Relaxed structures: NbRh on amorphous Al2O3

The learned potential PET-MAD made the oxide and the electrode by melting and quenching. DFT then relaxed the atoms toward forces of 0.1 eV/Å.

A periodic stack of oxide and electrode (Al58Nb39O87Rh38), relaxed in r2SCAN:
222
Lattice="10.5 0 0 0 10.5 0 0 0 27.2166" pbc="T T T"
O 7.764 8.511 0.17
Al 10.18 3.437 0.428
O 2.012 6.09 0.645
O 7.202 5.774 0.677
Al 0.368 6.446 0.78
O 1.452 3.264 1.12
O 4.554 1.785 1.206
O 9.339 1.996 1.19
O 4.286 4.629 1.235
O 6.77 3.312 1.341
O 10.056 4.987 1.445
O 2.611 9.598 1.394
O 6.906 0.32 1.522
Al 5.123 10.496 1.51
Al 10.175 0.462 1.601
Al 7.668 1.883 1.765
Al 7.418 9.081 1.843
Al 5.121 3.237 2.011
Al 2.953 5.565 1.969
O 0.353 7.797 2.027
O 5.67 8.692 1.957
O 1.092 1.083 2.333
Al 7.212 5.932 2.449
Al 1.986 8.369 2.456
O 3.249 7.188 2.704
O 7.997 7.552 2.707
O 9.054 9.906 2.666
Al 1.56 2.895 2.894
Al 2.615 0.395 2.997
O 4.374 0.088 3.129
Al 9.774 4.735 3.186
Al 4.901 7.643 3.162
O 2.287 4.649 3.335
O 8.047 4.623 3.308
O 5.673 6.059 3.299
Al 9.611 7.854 3.346
O 7.915 1.951 3.509
O 5.58 3.388 3.707
O 0.043 3.285 3.797
O 1.813 9.496 3.844
O 2.671 1.958 3.903
O 9.983 6.226 3.99
Al 8.378 0.375 4.179
Al 7.346 3.42 4.478
O 4.92 8.496 4.69
Al 5.173 10.256 4.689
O 6.896 10.285 4.727
Al 5.057 4.796 4.752
O 9.98 0.623 4.947
O 10.112 8.407 4.977
Al 2.503 5.146 5.134
Al 0.672 9.782 5.201
Al 10.204 2.373 5.332
O 3.944 6.195 5.252
O 3.656 3.838 5.511
O 6.594 4.663 5.612
O 4.024 0.624 5.747
Al 3.067 2.19 5.695
Al 10.24 6.703 5.718
O 8.581 2.926 5.809
O 1.19 5.83 5.939
O 1.267 2.394 6.133
Al 4.607 7.559 6.145
O 8.751 6.502 6.621
O 1.623 9.816 6.653
Al 7.205 5.64 6.975
O 5.853 6.835 7.15
O 4.329 8.878 7.247
Al 3.339 10.352 7.278
Nb 8.562 2.788 7.964
Nb 0.993 2.574 8.18
Rh 3.524 2.079 8.492
Nb 0.722 9.433 8.496
Rh 8.472 9.513 8.517
Nb 9.142 7.075 8.675
Nb 6.197 8.501 8.684
Rh 10.18 4.619 8.833
Rh 2.552 4.709 8.924
Nb 4.855 5.603 9.043
Rh 1.132 6.919 8.963
Nb 5.898 2.978 9.08
Rh 7.454 5.127 9.309
Rh 3.596 8.197 9.337
Rh 10.15 0.94 9.517
Rh 7.529 1.173 9.722
Nb 2.531 0.276 9.979
Rh 5.072 10.448 10.341
Nb 3.74 3.404 10.859
Nb 8.813 3.424 10.877
Nb 8.259 9.124 11.044
Rh 1.309 2.307 11.143
Nb 0.89 4.941 11.063
Nb 0.492 7.779 11.202
Nb 5.676 7.815 11.197
Nb 3.273 6.372 11.288
Rh 8.5 6.335 11.468
Nb 5.956 4.882 11.714
Nb 6.104 1.937 11.761
Rh 2.919 9.02 11.805
Rh 8.533 1.042 12.246
Nb 0.344 10.294 12.214
Nb 3.311 1.134 12.63
Rh 6.198 9.976 12.826
Rh 7.911 3.745 13.236
Nb 0.024 2.441 13.286
Nb 2.562 4.202 13.289
Nb 10.049 5.34 13.393
Rh 1.826 7.025 13.454
Rh 9.682 7.889 13.485
Nb 7.178 7.007 13.622
Rh 4.935 3.164 13.771
Nb 4.298 8.489 13.818
Rh 4.568 5.967 13.918
Rh 2.054 10.122 14.192
Nb 8.486 9.824 14.323
Nb 6.99 1.657 14.592
Rh 6.72 4.925 15.306
Nb 4.414 0.666 15.396
Rh 10.211 0.923 15.407
Nb 2.297 2.386 15.358
Rh 0.333 3.952 15.445
Rh 6.237 9.276 15.4
Nb 2.059 5.857 15.681
Nb 0.461 8.668 15.724
Nb 9.028 6.26 15.922
Rh 8.49 3.019 16.141
Nb 4.449 3.998 16.231
Rh 3.116 8.411 16.151
Nb 5.602 6.973 16.301
Rh 1.92 0.209 16.803
Rh 8.292 8.365 16.836
Nb 7.999 0.457 17.044
Rh 6.121 2.203 17.298
Rh 5.017 10.211 17.615
Nb 0.285 2.194 17.697
Rh 9.755 4.79 17.811
Rh 3.657 6.296 17.754
Rh 1.991 4.071 17.866
Nb 0.975 6.78 18.033
Nb 3.496 1.792 18.142
Nb 7.108 4.53 18.145
Rh 0.125 9.115 18.153
Nb 2.945 9.08 18.627
Rh 8.545 2.396 18.738
Rh 4.578 3.897 18.819
Rh 1.501 0.732 19.404
Al 10.457 4.745 20.039
O 6.719 4.976 19.989
Al 3.156 5.976 20.178
O 4.001 9.043 20.33
O 6.857 7.724 20.656
O 7.167 10.15 20.686
O 8.521 2.336 20.822
O 3.399 4.31 20.773
Al 5.703 9.141 20.756
O 9.912 8.483 21.002
O 0.569 3.421 21.119
Al 6.19 6.156 21.111
Al 8.242 8.729 21.132
O 4.533 6.645 21.152
O 2.108 7.15 21.2
O 0.775 0.846 21.434
Al 7.401 1.193 21.519
Al 2.289 3.309 21.578
O 10.231 5.715 21.603
Al 9.945 1.948 21.821
Al 0.448 7.342 21.756
Al 3.589 8.04 21.975
O 5.944 1.616 22.332
O 2.954 1.907 22.516
O 5.198 9.13 22.484
O 8.802 0.631 22.569
Al 1.879 0.48 22.687
O 2.529 9.344 22.78
Al 0.226 4.561 22.875
O 7.949 8.504 22.932
O 1.988 4.461 23.019
O 6.541 5.92 22.955
Al 4.572 2.159 23.194
O 10.178 2.926 23.323
O 4.71 3.934 23.531
O 3.602 7.018 23.53
O 0.509 7.528 23.62
Al 3.377 5.239 23.693
Al 6.808 7.482 23.809
Al 8.588 9.941 23.819
Al 6.352 4.467 24.038
Al 5.44 9.974 24.038
O 7.635 3.267 24.177
Al 1.568 8.85 24.197
O 0.997 0.096 24.266
O 9.918 5.178 24.381
O 7.051 0.034 24.496
O 4.584 0.993 24.592
Al 9.666 6.907 24.82
O 5.547 8.322 24.82
Al 9.433 3.412 24.874
Al 7.452 1.669 25.008
O 9.456 8.959 24.978
O 7.784 6.869 25.191
O 9.161 1.392 25.259
Al 3.989 7.358 25.312
O 3.305 5.604 25.413
O 2.66 8.641 25.64
Al 0.31 0.906 25.747
O 6.007 4.711 25.795
O 0.535 2.828 26.055
O 6.484 2.167 26.347
O 3.739 3.12 26.304
Al 4.804 1.622 26.454
O 8.825 3.878 26.54
O 2.027 0.892 26.551
Al 4.38 4.968 26.628
O 10.147 7.186 26.588
Al 6.766 7.077 26.725
Al 9.347 8.796 26.684
Al 2.157 2.642 26.843
O 4.975 6.833 26.762
Al 2.906 9.899 26.906
Al 7.156 4.083 27.007
O 4.606 10.349 26.97
O 10.258 10.211 27.213

A periodic stack of oxide and electrode (Al58Nb39O87Rh38), relaxed in r2SCAN:
222
Lattice="10.5 0 0 0 10.5 0 0 0 27.7548" pbc="T T T"
Al 2.823 6.186 0.087
O 3.526 4.411 0.431
Al 0.435 0.843 0.479
O 6.211 3.589 0.462
O 4.089 1.574 0.619
O 6.278 6.064 0.551
Al 5.838 1.901 0.702
O 8.963 4.826 0.663
Al 2.887 2.853 0.848
O 1.774 10.154 0.787
Al 3.578 10.348 0.83
O 1.083 6.139 0.958
Al 1.032 8.056 0.97
Al 5.751 7.74 1.106
O 4.023 7.137 1.25
O 9.754 8.381 1.158
Al 7.266 4.79 1.295
O 4.968 9.688 1.719
Al 10.181 5.483 1.82
O 10.31 1.499 2.004
O 6.244 1.548 2.397
O 2.476 2.671 2.534
O 6.649 7.838 2.643
O 1.876 8.019 2.558
O 8.04 10.065 2.557
O 9.057 6.512 2.762
Al 6.281 10.247 2.842
Al 3.368 7.016 2.92
Al 8.624 8.334 2.924
O 0.198 4.274 2.974
O 7.272 4.401 3.033
Al 0.779 2.587 3.143
Al 9.37 0.627 3.339
O 3.237 5.373 3.271
Al 6.68 2.772 3.663
Al 3.283 3.767 3.753
O 10.023 9.363 3.772
Al 0.904 8.274 3.983
O 8.229 1.907 4.178
O 4.928 3.171 4.237
Al 8.015 5.802 4.155
O 4.238 7.8 4.301
O 0.402 1.325 4.392
Al 6.135 7.824 4.429
O 6.059 9.696 4.52
O 8.066 7.784 4.643
Al 0.561 5.001 4.736
O 1.756 3.615 4.779
O 1.027 6.726 4.799
O 1.791 9.337 5.009
O 9.329 5.117 5.06
O 6.428 6.093 5.157
Al 3.292 8.631 5.57
Al 0.213 10.086 5.843
Al 1.268 2.182 5.88
Al 4.773 2.616 5.949
O 6.19 1.548 5.991
O 3.158 1.963 6.044
Al 8.609 2.09 5.963
O 10.164 2.956 6.265
Al 5.936 10.277 6.286
O 9.113 0.374 6.37
O 7.685 3.766 6.438
Al 8.447 7.972 6.4
O 10.204 8.387 6.399
O 4.141 9.897 6.418
Al 0.936 7.058 6.745
O 1.269 0.609 6.791
Al 9.382 4.575 6.834
O 6.915 8.813 6.835
O 0.652 5.291 6.853
Al 6.555 5.39 6.88
O 2.658 7.593 6.86
O 5.194 3.99 6.991
O 8.369 6.304 7.112
Al 3.026 0.575 7.314
Nb 6.841 2.725 8.168
Nb 8.706 0.512 8.527
Nb 2.917 8.093 8.837
Nb 4.355 4.212 8.936
Rh 5.52 0.652 9.022
Nb 1.059 4.747 9.028
Nb 6.733 9.007 8.972
Rh 2.908 2.119 9.112
Nb 8.611 6.521 9.249
Rh 9.116 3.697 9.259
Rh 5.904 6.391 9.257
Rh 1.381 9.99 9.404
Rh 9.379 8.899 9.735
Rh 0.802 7.048 9.82
Nb 0.222 2.008 10.118
Rh 3.4 6.077 10.258
Rh 7.511 1.793 10.486
Nb 6.853 4.491 10.598
Rh 4.775 8.504 10.573
Nb 3.449 0.312 10.701
Rh 4.98 2.664 10.835
Rh 2.094 3.594 11.163
Nb 9.865 4.882 11.614
Nb 7.407 7.49 11.552
Nb 1.471 8.851 11.783
Nb 6.203 0.091 12.034
Nb 8.879 10.13 11.967
Rh 0.945 0.85 12.148
Nb 1.8 5.899 12.251
Rh 9.849 7.553 12.334
Nb 8.942 2.441 12.42
Rh 4.301 4.473 12.802
Nb 4.429 6.978 12.799
Rh 3.6 1.797 12.978
Rh 7.179 5.229 12.972
Rh 3.934 9.463 13.036
Nb 6.102 2.74 13.308
Nb 1.123 3.258 13.621
Rh 6.49 8.555 13.718
Rh 1.851 7.989 14.111
Nb 10.353 5.976 14.338
Nb 2.179 0.257 14.461
Rh 10.086 1.157 14.519
Nb 7.704 0.606 14.697
Rh 2.661 5.425 14.793
Nb 9.718 8.812 14.775
Nb 8.52 3.821 14.852
Nb 5.069 0.391 15.052
Nb 5.576 5.384 15.169
Rh 7.908 6.575 15.224
Nb 3.576 3.058 15.376
Nb 4.054 8.007 15.59
Rh 6.382 2.758 15.973
Nb 7.001 8.818 16.212
Rh 1.213 1.776 16.427
Nb 0.775 4.251 16.439
Rh 1.077 6.839 16.443
Rh 1.55 9.43 16.438
Rh 8.938 2.276 17.012
Nb 9.623 10.277 17.14
Nb 3.44 0.666 17.337
Rh 7.715 4.783 17.33
Rh 3.542 5.768 17.367
Nb 9.178 6.966 17.368
Nb 5.909 6.679 17.638
Nb 6.696 0.919 17.843
Rh 2.646 3.272 18.041
Nb 5.118 3.658 17.965
Rh 5.29 9.198 18.114
Nb 2.848 8.141 18.285
Rh 1.409 0.215 18.731
Rh 0.824 5.425 18.744
Rh 8.072 9.019 18.686
Rh 0.381 8.159 18.814
Nb 9.816 3.567 18.991
Rh 4.76 1.553 19.292
Rh 7.27 3.053 19.305
O 3.252 8.329 20.188
O 10.468 2.771 20.762
Al 4.818 7.697 20.833
O 1.551 0.201 20.91
O 9.301 10.259 20.931
Al 0.622 6.962 21.01
Al 10.495 1 21.149
O 6.459 6.914 21.084
O 6.339 3.561 21.295
O 4.272 5.971 21.357
O 1.445 5.4 21.488
Al 2.6 9.408 21.488
O 9.466 7.288 21.85
Al 5.853 5.205 21.855
Al 0.713 3.833 22.007
Al 9.368 9.07 22.141
Al 3.124 4.947 22.23
O 1.675 8.001 22.201
O 4.358 9.113 22.154
Al 7.723 7.119 22.258
O 2.37 3.281 22.477
O 7.12 1.069 22.651
Al 5.963 2.567 22.796
O 10.164 1.409 22.946
O 7.735 8.778 22.924
O 4.841 4.235 23.184
O 7.084 5.788 23.2
O 2.497 0.226 23.311
O 10.244 4.334 23.336
O 4.609 1.482 23.464
Al 8.527 1.839 23.512
O 10.285 9.441 23.591
Al 4.165 10.02 23.668
Al 7.109 10.187 23.748
Al 2.948 2.149 23.751
O 2.985 5.814 23.806
Al 2.212 7.364 23.758
O 7.41 3.151 23.907
Al 0.834 0.351 24.055
Al 7.272 4.748 24.612
O 0.64 7.001 24.622
O 3.231 8.564 24.599
Al 10.382 5.381 24.666
O 1.398 1.845 24.807
O 5.702 9.828 24.771
O 8.251 0.585 24.857
Al 4.157 4.892 24.863
Al 10.358 8.542 25.105
O 3.22 3.392 25.238
O 8.746 5.269 25.465
O 1.067 9.778 25.647
O 5.844 4.698 25.654
Al 1.635 3.071 25.982
O 0.562 4.476 26.109
O 9.027 8.27 26.095
Al 2.592 9.024 26.169
O 3.901 5.952 26.405
Al 8.274 1.154 26.525
O 8.942 2.681 26.624
Al 5.782 9.855 26.564
Al 9.394 4.284 26.797
O 4.035 9.772 26.938
O 6.572 0.898 27.146
Al 5.181 4.953 27.332
O 2.041 7.792 27.268
O 9.375 0.157 27.513
O 1.477 2.293 27.618
O 6.774 8.758 27.62
Al 8.679 8.947 27.615

A periodic stack of oxide and electrode (Al58Nb39O87Rh38), relaxed in r2SCAN:
222
Lattice="10.5 0 0 0 10.5 0 0 0 27.7126" pbc="T T T"
O 4 5.651 0.041
O 4.738 2.69 0.141
O 10.167 7.643 0.11
O 6.851 4.433 0.299
O 5.915 0.084 0.375
Al 5.778 8.87 0.393
O 0.341 1.908 0.512
Al 0.707 3.679 0.568
Al 5.153 4.4 0.577
Al 2.445 5.659 0.912
O 7.441 8.319 0.871
Al 5.717 1.556 1.166
O 0.279 9.894 1.175
O 4.379 8.432 1.306
Al 7.969 3.802 1.428
O 9.737 4.251 1.472
O 2.23 3.955 1.575
O 7.41 2.096 1.766
Al 0.225 8.169 1.822
O 1.531 6.834 1.891
Al 0.748 0.9 1.98
O 4.881 4.362 2.39
O 9.229 7.259 2.485
O 4.697 1.741 2.624
O 2.264 1.302 2.729
Al 3.339 3.089 2.696
Al 7.63 8.035 2.682
Al 9.49 5.523 2.805
O 7.815 4.844 2.882
O 6.119 7.058 2.874
Al 4.542 7.933 2.932
Al 8.104 1.014 2.999
O 9.891 1.138 3.125
O 7.548 9.817 3.19
Al 6.125 5.312 3.31
Al 3.704 0.549 3.469
O 3.531 6.66 3.622
O 0.802 8.47 3.647
Al 1.714 6.849 3.689
O 4.304 9.443 3.897
O 0.296 5.647 3.989
O 2.698 3.484 4.342
O 7.953 1.577 4.679
O 7.703 7.821 4.806
Al 9.872 1.159 4.956
O 6.287 5.241 5.031
Al 7.605 9.548 5.012
O 3.774 1.143 5.119
Al 0.272 9.136 5.217
O 1.017 0.261 5.405
O 9.24 10.02 5.371
O 10.267 2.76 5.538
Al 3.686 6.449 5.492
O 1.95 6.731 5.475
Al 1.398 3.438 5.631
Al 3.857 2.957 5.696
Al 0.228 6.165 5.791
Al 7.452 6.376 5.773
Al 4.668 9.435 5.768
O 4.811 7.707 5.858
O 6.295 10.383 5.899
O 9 5.505 5.951
Al 6.893 1.745 6.1
O 5.556 2.864 6.079
O 3.972 4.824 6.157
Al 2.464 0.701 6.313
O 10.472 7.862 6.434
O 2.41 2.441 6.691
O 0.748 4.703 6.655
Al 9.427 3.916 6.76
Al 5.654 4.635 6.781
O 3.314 9.792 6.854
O 7.933 2.927 7.078
O 6.653 6.084 7.305
Nb 0.368 8.175 8.41
Rh 2.826 8.519 8.686
Rh 0.525 4.525 8.816
Rh 5.146 6.9 9.043
Rh 10.044 10.378 8.966
Nb 7.541 3.372 9.152
Rh 7.589 5.835 9.177
Rh 5.716 9.577 9.194
Rh 4.995 3.955 9.384
Nb 2.916 5.873 9.636
Rh 7.771 1.007 9.725
Nb 4.955 1.387 9.689
Nb 10.301 2.406 9.799
Rh 2.436 2.543 9.807
Rh 8.123 8.686 9.831
Rh 9.987 6.588 10
Nb 1.933 10.368 10.14
Nb 4.304 8.493 11.025
Nb 5.875 5.653 11.147
Rh 0.93 4.537 11.421
Rh 8.53 4.612 11.393
Nb 1.136 7.626 11.444
Nb 9.921 10.054 11.468
Nb 3.482 3.815 11.749
Nb 6.668 10.212 11.66
Rh 3.696 0.953 11.815
Nb 6.215 2.619 11.816
Nb 8.098 7.383 11.949
Rh 3.416 6.525 12.102
Nb 8.828 2.139 12.225
Nb 1.098 1.869 12.285
Nb 2.248 9.362 13.133
Nb 10.067 5.364 13.473
Rh 10.218 8.26 13.522
Nb 5.803 7.651 13.641
Nb 7.086 4.715 13.699
Rh 7.962 9.664 13.75
Nb 5.03 10.396 13.852
Nb 4.505 2.747 14.034
Rh 1.926 3.883 14.047
Rh 4.417 5.374 14.112
Rh 1.872 6.588 14.198
Rh 2.503 1.198 14.33
Nb 10.332 0.272 14.447
Rh 9.845 2.936 14.557
Nb 7.266 1.686 14.675
Rh 8.282 6.935 14.682
Nb 3.935 7.957 15.656
Rh 5.805 3.669 16.014
Rh 5.909 6.356 16.145
Nb 0.799 7.726 16.121
Rh 2.179 9.864 16.125
Nb 8.354 4.32 16.205
Nb 3.117 4.735 16.235
Rh 0.39 5.121 16.172
Rh 9.198 9.238 16.151
Nb 6.546 9.649 16.164
Nb 4.476 1.186 16.29
Nb 1.273 2.366 16.349
Rh 9.109 1.527 16.821
Nb 8.119 7.107 17.302
Nb 6.796 1.965 17.743
Nb 0.306 10.457 17.884
Rh 4.204 3.203 18.146
Rh 5.406 8.218 18.101
Rh 1.908 6.368 18.233
Rh 2.659 1.006 18.266
Rh 1.529 3.671 18.448
Rh 6.762 4.78 18.387
Nb 4.446 5.822 18.388
Rh 7.739 9.628 18.413
Rh 10.343 8.189 18.529
Nb 2.896 8.687 18.529
Nb 9.613 3.23 18.676
Rh 9.608 5.649 18.7
Nb 5.139 0.142 18.833
Nb 7.262 7.186 19.76
O 8.719 2.888 20.521
Al 7.304 4.023 20.564
O 2.639 8.622 20.684
Al 1.756 6.826 20.772
O 5.15 0.16 20.863
O 0.572 5.429 21.243
Al 9.455 6.615 21.404
O 0.377 7.864 21.41
O 8.216 8.17 21.478
O 10.21 0.08 21.553
O 0.648 2.589 21.601
O 7.666 5.549 21.554
Al 3.873 9.632 21.555
O 6.085 3.032 21.736
Al 1.149 9.491 21.657
O 2.516 0.235 21.807
Al 6.19 1.208 21.82
Al 9.476 1.833 21.769
O 7.851 0.743 21.888
O 2.997 3.262 21.968
Al 1.345 4.157 22.097
Al 8.729 9.72 22.176
Al 2.009 1.761 22.345
Al 4.6 3.814 22.387
O 4.95 5.528 22.439
O 2.395 6.699 22.658
Al 6.668 5.813 23.001
O 4.307 8.804 23.048
O 9.643 6.522 23.195
O 5.333 0.864 23.323
O 9.331 2.647 23.386
Al 4.092 6.93 23.389
Al 0.801 7.303 23.447
O 1.072 9.081 23.462
O 1.279 1.382 23.93
O 1.473 4.065 23.92
O 5.981 7.117 23.948
O 9.102 10.035 23.961
O 4.529 3.486 24.188
O 7.587 4.947 24.238
Al 4.814 9.947 24.521
Al 0.361 10.398 24.465
Al 5.447 2.033 24.64
Al 0.261 2.779 24.626
Al 8.263 3.363 24.59
Al 9.247 5.912 24.826
Al 2.981 4.263 24.948
O 3.601 6.021 25.012
O 6.595 9.648 25.046
O 7.196 1.996 25.076
O 0.428 6.726 25.153
Al 8.094 0.275 25.277
Al 6.688 7.879 25.318
O 9.652 4.152 25.42
O 4.434 0.998 25.576
O 9.937 1.381 25.64
O 3.781 8.904 25.592
O 8.284 7.277 25.812
O 0.905 9.835 26.082
O 2.537 3.124 26.214
Al 3.964 7.085 26.466
O 5.654 7.654 26.731
Al 2.517 9.447 26.72
Al 0.83 6.839 26.804
O 8.766 10.023 26.813
Al 3.488 1.777 26.858
O 2.361 7.646 27.146
Al 10.382 0.387 27.158
Al 8.651 8.297 27.288
O 1.142 5.226 27.451
O 2.752 0.414 27.617

A periodic stack of oxide and electrode (Al58Nb39O87Rh38), relaxed in r2SCAN:
222
Lattice="10.5 0 0 0 10.5 0 0 0 28.4179" pbc="T T T"
Al 1.482 8.516 0.076
O 7.876 9.993 0.126
Al 3.667 1.57 0.238
O 4.575 3.122 0.307
O 5.672 7.903 0.437
Al 9.281 5.581 0.49
Al 2.013 5.893 0.541
O 5.066 0.314 0.556
O 8.685 3.87 0.681
Al 4.414 9.178 0.678
Al 6.202 3.56 0.85
O 9.84 1.149 0.871
Al 9.681 9.943 0.866
O 8.212 6.751 1.02
Al 6.726 0.411 1.088
O 0.369 5.431 1.179
O 7.086 2.114 1.389
O 2.297 7.444 1.383
O 1.029 9.732 1.422
Al 1.178 1.172 1.619
O 5.844 5.184 1.646
Al 6.649 6.885 1.629
Al 9.057 2.44 1.749
O 2.995 1.518 2.016
O 2.574 4.868 2.066
O 0.402 2.795 2.246
O 4.038 9.216 2.413
O 9.228 9.307 2.381
Al 4.248 5.036 2.525
Al 0.944 4.421 2.588
O 6.74 10.329 2.835
Al 3.012 7.857 2.901
O 4.301 6.657 3.24
O 6.914 7.659 3.259
Al 0.301 9.371 3.34
O 0.675 0.594 3.474
O 8.717 2.102 3.459
Al 3.579 2.159 3.548
O 4.597 3.688 3.568
Al 8.041 9.15 3.663
Al 5.073 9.946 3.672
O 4.965 1.134 4.034
O 1.682 8.241 4.004
Al 7.117 1.414 4.057
Al 0.211 2.213 4.129
O 0.083 4.343 4.127
O 2.114 2.743 4.408
Al 5.595 7.185 4.391
O 9.561 8.658 4.553
O 5.042 8.729 4.887
O 7.847 0.057 5.038
O 6.718 2.781 5.174
Al 5.326 3.925 5.231
O 6.004 5.646 5.196
O 2.453 5.726 5.221
Al 1.673 7.22 5.514
Al 2.492 4.025 5.667
Al 10.339 4.903 5.76
O 10.226 1.773 5.889
O 0.037 6.646 5.979
O 8.663 4.554 6.139
O 4.022 3.564 6.241
Al 9.424 8.016 6.156
Al 9.017 0.52 6.306
O 7.837 7.359 6.373
Al 7.278 5.708 6.464
Al 7.677 3.139 6.599
O 1.017 3.907 6.701
O 1.929 8.216 6.962
O 9.906 9.588 6.955
O 8.178 1.692 7.429
O 6.537 4.282 7.369
Al 0.61 2.337 7.515
O 1.66 0.818 7.614
Al 1.058 9.616 7.742
Rh 8.187 6.827 8.535
Nb 2.433 7.211 8.808
Nb 6.599 4.872 9.321
Nb 8.443 2.068 9.503
Nb 2.37 0.966 9.584
Nb 6.342 8.163 9.578
Rh 3.983 8.969 9.85
Rh 2.117 5.012 10.044
Rh 3.67 2.861 10.111
Rh 4.611 6.35 10.107
Nb 9.484 8.305 10.071
Rh 1.315 9.155 10.145
Rh 7.92 10.209 10.064
Rh 0.381 2.627 10.204
Nb 10.066 5.691 10.177
Rh 6.252 2.901 10.658
Nb 5.487 0.354 10.792
Rh 8.69 3.975 11.296
Rh 7.351 6.515 11.328
Nb 10.31 0.339 11.414
Nb 2.239 7.331 11.783
Nb 4.315 4.676 11.854
Rh 3.116 10.244 12.029
Rh 7.795 1.3 12.221
Nb 4.866 8.145 12.305
Nb 7.492 8.988 12.338
Nb 0.916 4.926 12.396
Nb 2.085 2.108 12.473
Rh 4.599 2.025 12.582
Nb 10.049 7.78 12.789
Nb 9.949 2.571 13.19
Nb 6.9 3.632 13.164
Rh 8.99 5.522 13.614
Rh 0.946 10.118 13.601
Rh 3.446 5.908 13.795
Nb 6.313 6.185 13.883
Nb 5.987 0.545 14.08
Rh 3.272 8.671 14.331
Rh 8.84 10.055 14.253
Rh 1.822 3.734 14.606
Nb 4.453 3.64 14.747
Nb 1.172 6.929 14.653
Nb 3.18 0.826 14.802
Rh 6.467 8.647 14.876
Rh 8.098 2.176 14.964
Nb 0.443 1.547 15.547
Nb 8.657 7.396 15.539
Nb 9.948 4.464 15.638
Rh 4.612 6.886 15.917
Nb 7.214 4.575 16.04
Nb 0.205 9.27 15.986
Rh 5.693 1.871 16.315
Nb 7.773 0.059 16.592
Nb 2.486 5.371 16.576
Nb 4.712 9.541 16.565
Rh 2.936 2.669 17.002
Rh 2.385 8.172 16.967
Rh 4.92 4.491 17.136
Rh 0.131 6.554 17.308
Rh 6.77 7.318 17.382
Rh 8.963 2.773 17.483
Nb 2.196 0.294 17.551
Rh 10.257 0.493 18.144
Nb 0.797 3.228 18.198
Rh 8.949 8.626 18.185
Nb 8.594 5.716 18.288
Nb 4.316 7.036 18.502
Nb 5.077 1.329 18.678
Rh 6.727 3.016 18.798
Rh 6.503 9.662 18.8
Nb 0.818 8.601 19.043
Rh 2.072 5.968 19.088
Rh 3.707 9.498 19.073
Nb 3.747 4.03 19.379
Rh 6.029 5.511 19.378
Nb 8.138 0.953 19.515
Rh 2.7 1.721 19.687
O 8.888 5.996 20.407
Al 8.929 7.791 20.493
O 0.164 8.37 20.996
O 1.003 5.434 21.15
Al 9.894 4.748 21.156
O 0.128 3.055 21.331
O 3.451 4.486 21.429
Al 4.759 5.846 21.425
O 8.715 0.833 21.557
Al 1.927 3.225 21.701
O 2.391 1.518 21.855
O 8.097 8.3 22.058
Al 9.278 2.385 22.259
O 8.609 4.067 22.299
Al 2.206 5.732 22.403
O 6.256 5.887 22.392
Al 0.986 8.589 22.534
O 3.678 6.797 22.565
Al 8.668 9.903 22.666
O 2.545 9.387 22.802
Al 6.944 7.36 23.099
Al 3.14 0.658 23.189
O 1.875 4.124 23.28
Al 7.282 4.734 23.285
O 1.183 6.982 23.285
O 10.269 9.55 23.455
Al 3.827 8.3 23.674
O 5.687 8.383 23.724
O 7.542 10.353 23.907
O 9.439 2.025 23.982
O 3.681 2.185 24.03
O 6.489 3.477 24.09
O 7.814 6.249 24.233
O 4.188 10.207 24.338
Al 5.949 9.988 24.747
Al 2.71 3.678 24.828
Al 5.253 2.546 24.887
O 10.07 4.997 24.919
Al 0.818 6.259 24.851
Al 8.146 1.208 25.131
Al 10.16 3.239 25.144
O 2.316 5.459 25.34
Al 0.013 9.431 25.251
O 10.215 7.611 25.424
O 3.202 8.038 25.37
O 6.334 1.217 25.452
O 1.312 2.72 25.632
Al 8.815 6.462 25.697
O 4.245 3.68 25.836
O 1.479 10.264 25.802
O 9.075 10.287 25.932
O 8.817 2.657 26.238
Al 3.569 9.712 26.186
O 5.433 9.23 26.344
Al 3.11 6.562 26.511
Al 1.863 1.315 26.621
O 4.988 6.304 26.612
O 7.699 7.725 26.562
O 3.602 0.978 26.776
Al 5.961 7.687 27.022
O 8.971 5.413 27.144
Al 8.566 9.127 27.185
Al 8.2 3.836 27.344
Al 4.723 4.512 27.301
O 1.588 7.001 27.491
O 6.505 4.088 27.567
O 3.256 5.272 27.914
O 10.172 8.879 27.93
O 3.116 9.135 27.914
O 1.805 1.592 28.342
